Relaxed structures from a DFT study of these cases:
- triisobutylaluminium adsorbed on bare Mo(110)
- the reaction Al(iBu)3 → Al(iBu)2* + iBu* (Al(iBu)3 = triisobutylaluminium) on bare Mo(110)
- the reaction Al(iBu)3 → C12H26Al* + H* (by C-H scission; Al(iBu)3 = triisobutylaluminium) on bare Mo(110)

They can include metastable forms and reference structures, such as a clean host or a free molecule. Learned potentials proposed many of the starting structures, and made any amorphous part.

A slab (AlC12H27Mo88), relaxed in r2SCAN+rVV10 with the first 44 atoms held:
128
Lattice="12.9631 0 0 -6.1003 11.8623 0 0 0 30" pbc="T T F"
Mo 6.482 0 6
Mo 9.15 0.539 6
Mo 11.819 1.078 6
Mo 1.525 1.618 6
Mo 4.194 2.157 6
Mo 6.863 2.696 6
Mo 9.532 3.235 6
Mo -0.762 3.774 6
Mo 1.906 4.314 6
Mo 4.575 4.853 6
Mo 7.244 5.392 6
Mo -3.05 5.931 6
Mo -0.381 6.47 6
Mo 2.288 7.01 6
Mo 4.956 7.549 6
Mo 7.625 8.088 6
Mo -2.669 8.627 6
Mo 0 9.166 6
Mo 2.669 9.706 6
Mo 5.338 10.245 6
Mo -4.956 10.784 6
Mo -2.288 11.323 6
Mo 0 0 8.223
Mo 2.669 0.539 8.223
Mo 5.338 1.078 8.223
Mo 8.007 1.618 8.223
Mo 10.676 2.157 8.223
Mo 0.381 2.696 8.223
Mo 3.05 3.235 8.223
Mo 5.719 3.774 8.223
Mo 8.388 4.314 8.223
Mo -1.906 4.853 8.223
Mo 0.763 5.392 8.223
Mo 3.431 5.931 8.223
Mo 6.1 6.47 8.223
Mo 8.769 7.01 8.223
Mo -1.525 7.549 8.223
Mo 1.144 8.088 8.223
Mo 3.813 8.627 8.223
Mo 6.482 9.166 8.223
Mo -3.813 9.706 8.223
Mo -1.144 10.245 8.223
Mo 1.525 10.784 8.223
Mo 4.194 11.323 8.223
Mo 11.818 1.077 10.442
Mo 6.867 2.694 10.441
Mo -0.761 3.772 10.45
Mo -0.385 6.469 10.45
Mo 2.286 7.015 10.448
Mo 7.626 8.085 10.445
Mo 5.335 10.241 10.443
Mo 9.15 0.543 10.452
Mo 1.536 1.624 10.461
Mo 4.21 2.164 10.458
Mo 9.541 3.24 10.453
Mo 1.915 4.325 10.455
Mo 4.564 4.843 10.458
Mo 7.235 5.388 10.46
Mo -3.048 5.93 10.452
Mo 4.949 7.54 10.461
Mo -2.673 8.623 10.453
Mo -0.005 9.162 10.456
Mo 2.666 9.71 10.458
Mo -4.955 10.784 10.454
Mo -2.292 11.328 10.464
Mo 0.379 11.859 10.451
Mo 2.658 0.538 12.637
Mo 5.358 1.04 12.58
Mo 8.044 1.607 12.552
Mo 10.688 2.147 12.57
Mo 0.358 2.683 12.6
Mo 5.759 3.744 12.649
Mo 8.431 4.328 12.574
Mo -1.91 4.869 12.592
Mo 0.728 5.422 12.557
Mo 6.112 6.481 12.565
Mo 8.761 7.015 12.599
Mo -1.552 7.563 12.586
Mo 1.123 8.096 12.573
Mo 3.813 8.66 12.582
Mo 6.468 9.14 12.583
Mo -3.833 9.703 12.619
Mo -1.141 10.239 12.586
Mo 1.529 10.767 12.572
Mo 4.207 11.321 12.592
Mo 6.838 11.815 12.59
Mo 2.988 3.196 12.68
Mo 3.397 5.955 12.678
H -4.521 11.257 13.738
H 6.82 3.581 14.538
H 3.103 6.844 14.558
C 2.664 2.788 14.733
H -0.18 2.243 14.787
Al 4.151 4.332 14.76
H 5.123 1.216 15.002
H 6.907 1.083 15.059
H 3.193 1.907 15.142
H 4.065 8.882 15.235
C 6.014 3.802 15.302
C 3.511 6.137 15.35
H 1.186 4.171 15.481
H 5.512 6.913 15.593
C 6.009 1.286 15.659
C 0.4 2.206 15.732
C 1.578 3.177 15.745
H 6.393 4.732 15.745
H 0.732 1.172 15.857
H 2.602 6.003 15.954
C 4.553 6.956 16.134
C 4.153 8.424 16.232
C 6.112 2.65 16.325
H 5.922 0.471 16.381
H 8.272 2.671 16.426
H -0.325 2.446 16.515
H 3.183 8.53 16.726
H 4.893 9.009 16.784
H 5.281 2.74 17.038
C 7.42 2.74 17.111
C 2.14 3.231 17.171
H 2.965 3.944 17.258
H 2.517 2.247 17.465
H 5.057 5.322 17.497
C 4.758 6.373 17.53
H 7.494 3.69 17.644
H 7.504 1.93 17.841
H 1.371 3.529 17.889
H 3.83 6.435 18.106
H 5.527 6.923 18.076
